Relaxed structures: R-3m PtCoO2(01-12) on Pnma SnS(100)

6 cells of PtCoO2(01-12) on 6 of SnS(100), with [2-1-10] along [001]; the film is strained by +4.8% and −3.5% in the plane and +0.2% along its normal. The learned potential PET-MAD placed the film on the substrate, for up to three pairs of terminations. DFT then relaxed up to 6 Å on each side of the interface, with the rest of the substrate held and the rest of the film rigid, and the same atoms of each slab alone.

The interface (30 Co, 60 O, 30 Pt, 48 S and 48 Sn atoms), relaxed in r2SCAN+rVV10:
216
Lattice="0 8.8518 0 -11.8867 0 0 0 0 46.08" pbc="T T F"
Sn -8.92 3.968 6.97
Sn -4.958 3.968 6.97
Sn -0.996 3.968 6.97
Sn -8.92 8.394 6.97
Sn -4.958 8.394 6.97
Sn -0.996 8.394 6.97
S -10.901 2.235 7.334
S -6.939 2.235 7.334
S -2.977 2.235 7.334
S -10.901 6.661 7.334
S -6.939 6.661 7.334
S -2.977 6.661 7.334
S -8.922 0.009 9.535
S -4.96 0.009 9.535
S -0.997 0.009 9.535
S -8.922 4.435 9.535
S -4.96 4.435 9.535
S -0.997 4.435 9.535
Sn -10.906 1.739 9.883
Sn -6.944 1.739 9.883
Sn -2.982 1.739 9.883
Sn -10.906 6.165 9.883
Sn -6.944 6.165 9.883
Sn -2.982 6.165 9.883
Sn -8.915 2.769 12.581
Sn -4.953 2.769 12.581
Sn -0.991 2.769 12.581
Sn -8.915 7.195 12.581
Sn -4.953 7.195 12.581
Sn -0.991 7.195 12.581
S -10.896 0.069 12.927
S -6.934 0.069 12.927
S -2.972 0.069 12.927
S -10.896 4.495 12.927
S -6.934 4.495 12.927
S -2.972 4.495 12.927
S -8.915 2.282 15.171
S -4.953 2.282 15.171
S -0.991 2.282 15.171
S -8.915 6.708 15.171
S -4.953 6.708 15.171
S -0.991 6.708 15.171
Sn -10.896 0.557 15.517
Sn -6.934 0.557 15.517
Sn -2.972 0.557 15.517
Sn -10.896 4.982 15.517
Sn -6.934 4.982 15.517
Sn -2.972 4.982 15.517
Sn -8.915 3.869 18.163
Sn -4.953 3.869 18.163
Sn -0.991 3.869 18.163
Sn -8.915 8.295 18.163
Sn -4.953 8.295 18.163
Sn -0.991 8.295 18.163
S -10.896 2.144 18.509
S -6.934 2.144 18.509
S -2.972 2.144 18.509
S -10.896 6.569 18.509
S -6.934 6.569 18.509
S -2.972 6.569 18.509
S -8.915 4.356 20.753
S -4.953 4.356 20.753
S -0.991 4.356 20.753
S -8.915 8.782 20.753
S -4.953 8.782 20.753
S -0.991 8.782 20.753
Sn -10.896 1.656 21.099
Sn -6.934 1.656 21.099
Sn -2.972 1.656 21.099
Sn -10.896 6.082 21.099
Sn -6.934 6.082 21.099
Sn -2.972 6.082 21.099
Sn -0.985 2.828 23.595
Sn -5.003 2.745 23.675
Sn -0.943 7.207 23.707
Sn -8.966 7.266 23.81
Sn -4.968 7.308 23.807
S -7.019 0.105 23.941
S -6.912 4.532 23.942
Sn -8.894 2.908 23.958
S -3.043 4.471 23.958
S -2.9 0.121 24.131
S -10.906 4.586 24.155
S -10.895 0.068 24.262
S -1.1 2.474 26.135
S -1.067 6.552 26.175
S -5.006 2.194 26.318
S -4.98 7.306 26.48
Sn -2.759 4.666 26.577
Sn -6.922 0.363 26.675
Sn -3.112 0.515 26.651
Sn -10.865 4.956 26.742
Sn -6.551 4.97 26.719
S -8.878 6.51 26.74
S -9.129 2.923 26.78
Sn -10.941 0.925 26.95
O -7.387 4.816 28.74
O -7.358 1.831 28.787
O -1.459 1.935 28.831
O -1.471 4.855 28.767
O -7.357 7.828 28.786
O -1.44 7.8 28.814
Co -8.451 3.307 29.189
Co -8.444 6.338 29.182
Co -8.418 0.401 29.325
Co -2.484 0.431 29.256
Co -2.498 3.385 29.326
Pt -11.468 4.833 29.308
Co -2.474 6.357 29.321
Pt -11.49 1.894 29.42
Pt -5.507 1.889 29.393
Pt -5.499 4.835 29.387
Pt -11.477 7.822 29.391
Pt -5.498 7.795 29.385
O -9.536 4.827 29.749
O -9.541 1.875 29.819
O -3.591 1.905 29.828
O -3.597 4.866 29.837
O -9.538 7.786 29.8
O -3.581 7.81 29.823
O -7.952 3.365 31.041
O -7.952 6.308 31.039
O -7.948 0.41 31.114
O -2.005 0.426 31.117
O -2.007 3.383 31.119
O -2.004 6.32 31.115
Pt -6.057 0.413 31.648
Co -9.02 1.896 31.614
Co -3.081 1.897 31.627
Co -9.021 4.838 31.574
Co -3.088 4.853 31.633
Pt -0.109 6.309 31.634
Co -9.021 7.778 31.607
Co -3.078 7.805 31.627
Pt -0.122 0.416 31.699
Pt -6.071 3.371 31.657
Pt -0.114 3.389 31.654
Pt -6.071 6.313 31.655
O -10.095 6.308 32.15
O -10.097 0.412 32.173
O -4.159 0.422 32.166
O -10.096 3.372 32.156
O -4.168 3.375 32.173
O -4.168 6.325 32.171
O -8.491 1.896 33.428
O -2.549 1.895 33.435
O -8.491 4.844 33.408
O -2.549 4.845 33.437
O -8.491 7.79 33.425
O -2.549 7.795 33.435
Co -9.567 0.418 33.962
Co -3.624 0.418 33.962
Pt -6.596 1.893 33.962
Pt -0.653 1.893 33.962
Co -9.567 3.369 33.962
Co -3.624 3.369 33.962
Pt -6.596 4.844 33.962
Pt -0.653 4.844 33.962
Co -9.567 6.319 33.962
Co -3.624 6.319 33.962
Pt -6.596 7.794 33.962
Pt -0.653 7.794 33.962
O -10.641 1.893 34.491
O -4.697 1.893 34.491
O -10.641 4.844 34.491
O -4.697 4.844 34.491
O -10.641 7.794 34.491
O -4.697 7.794 34.491
O -9.028 0.418 35.757
O -3.085 0.418 35.757
O -9.028 3.368 35.757
O -3.085 3.368 35.757
O -9.028 6.319 35.757
O -3.085 6.319 35.757
Pt -7.127 0.417 36.263
Pt -1.184 0.417 36.263
Co -10.097 1.892 36.305
Co -4.154 1.892 36.305
Pt -7.127 3.368 36.263
Pt -1.184 3.368 36.263
Co -10.097 4.843 36.305
Co -4.154 4.843 36.305
Pt -7.127 6.319 36.263
Pt -1.184 6.319 36.263
Co -10.097 7.793 36.305
Co -4.154 7.793 36.305
O -11.172 0.417 36.82
O -5.229 0.417 36.82
O -11.172 3.367 36.82
O -5.229 3.367 36.82
O -11.172 6.318 36.82
O -5.229 6.318 36.82
O -9.574 1.891 38.122
O -3.63 1.891 38.122
O -9.574 4.842 38.122
O -3.63 4.842 38.122
O -9.574 7.792 38.122
O -3.63 7.792 38.122
Pt -7.636 1.893 38.549
Pt -1.693 1.893 38.549
Pt -7.636 4.844 38.549
Pt -1.693 4.844 38.549
Pt -7.636 7.795 38.549
Pt -1.693 7.795 38.549
Co -10.719 0.413 38.613
Co -4.775 0.413 38.613
Co -10.719 3.364 38.613
Co -4.775 3.364 38.613
Co -10.719 6.314 38.613
Co -4.775 6.314 38.613
O -11.733 1.889 39.145
O -5.79 1.889 39.145
O -11.733 4.839 39.145
O -5.79 4.839 39.145
O -11.733 7.79 39.145
O -5.79 7.79 39.145

The strained slab of R-3m PtCoO2(01-12) alone (30 Co, 60 O and 30 Pt atoms), relaxed in r2SCAN+rVV10:
120
Lattice="0 8.8518 0 -11.8867 0 0 0 0 24" pbc="T T F"
O -7.351 1.894 6.79
O -1.408 1.894 6.789
O -7.351 4.845 6.789
O -1.408 4.845 6.789
O -7.351 7.796 6.789
O -1.408 7.796 6.789
Co -8.362 0.419 7.33
Co -2.418 0.419 7.33
Co -8.362 3.37 7.33
Co -2.418 3.369 7.33
Co -8.362 6.32 7.33
Co -2.418 6.32 7.33
Pt -11.447 1.894 7.402
Pt -5.504 1.894 7.402
Pt -11.447 4.845 7.401
Pt -5.504 4.845 7.402
Pt -11.447 7.796 7.402
Pt -5.504 7.796 7.402
O -9.506 1.894 7.838
O -3.563 1.894 7.838
O -9.507 4.845 7.838
O -3.563 4.845 7.838
O -9.507 7.795 7.838
O -3.563 7.796 7.838
O -7.922 0.419 9.135
O -1.979 0.419 9.135
O -7.922 3.369 9.135
O -1.979 3.369 9.135
O -7.923 6.32 9.135
O -1.979 6.32 9.135
Co -9.001 1.894 9.648
Co -3.058 1.894 9.648
Co -9.001 4.844 9.648
Co -3.058 4.845 9.648
Co -9.001 7.795 9.648
Co -3.058 7.795 9.648
Pt -6.034 0.419 9.691
Pt -0.09 0.419 9.691
Pt -6.033 3.369 9.691
Pt -0.09 3.369 9.691
Pt -6.034 6.32 9.691
Pt -0.09 6.32 9.691
O -10.078 0.419 10.202
O -4.134 0.418 10.202
O -10.078 3.369 10.202
O -4.134 3.369 10.202
O -10.077 6.32 10.202
O -4.135 6.32 10.202
O -8.464 1.894 11.467
O -2.521 1.894 11.467
O -8.464 4.844 11.467
O -2.521 4.844 11.467
O -8.464 7.795 11.467
O -2.521 7.795 11.467
Co -9.539 0.418 12.002
Co -3.596 0.418 12.002
Pt -6.568 1.893 12.002
Pt -0.625 1.893 12.002
Co -9.539 3.369 12.002
Co -3.596 3.369 12.002
Pt -6.568 4.844 12.002
Pt -0.625 4.844 12.002
Co -9.539 6.32 12.002
Co -3.596 6.32 12.002
Pt -6.568 7.795 12.002
Pt -0.625 7.795 12.002
O -10.613 1.893 12.531
O -4.669 1.893 12.531
O -10.613 4.844 12.531
O -4.669 4.844 12.531
O -10.613 7.795 12.531
O -4.669 7.795 12.531
O -9 0.418 13.797
O -3.057 0.418 13.797
O -9 3.368 13.797
O -3.057 3.368 13.797
O -9 6.319 13.797
O -3.057 6.319 13.797
Pt -7.099 0.417 14.302
Pt -1.156 0.417 14.302
Co -10.069 1.892 14.344
Co -4.126 1.892 14.344
Pt -7.099 3.368 14.302
Pt -1.156 3.368 14.302
Co -10.069 4.843 14.344
Co -4.126 4.843 14.344
Pt -7.099 6.319 14.302
Pt -1.156 6.319 14.302
Co -10.069 7.793 14.344
Co -4.126 7.793 14.344
O -11.144 0.417 14.859
O -5.201 0.417 14.859
O -11.144 3.367 14.859
O -5.201 3.367 14.859
O -11.144 6.318 14.859
O -5.201 6.318 14.859
O -9.546 1.891 16.162
O -3.602 1.891 16.162
O -9.546 4.842 16.162
O -3.602 4.842 16.162
O -9.546 7.792 16.162
O -3.602 7.792 16.162
Pt -7.608 1.893 16.589
Pt -1.665 1.893 16.589
Pt -7.608 4.844 16.589
Pt -1.665 4.844 16.589
Pt -7.608 7.795 16.589
Pt -1.665 7.795 16.589
Co -10.691 0.413 16.652
Co -4.747 0.413 16.652
Co -10.691 3.364 16.652
Co -4.747 3.364 16.652
Co -10.691 6.315 16.652
Co -4.747 6.315 16.652
O -11.705 1.889 17.184
O -5.762 1.889 17.184
O -11.705 4.84 17.184
O -5.762 4.84 17.184
O -11.705 7.79 17.184
O -5.762 7.79 17.184
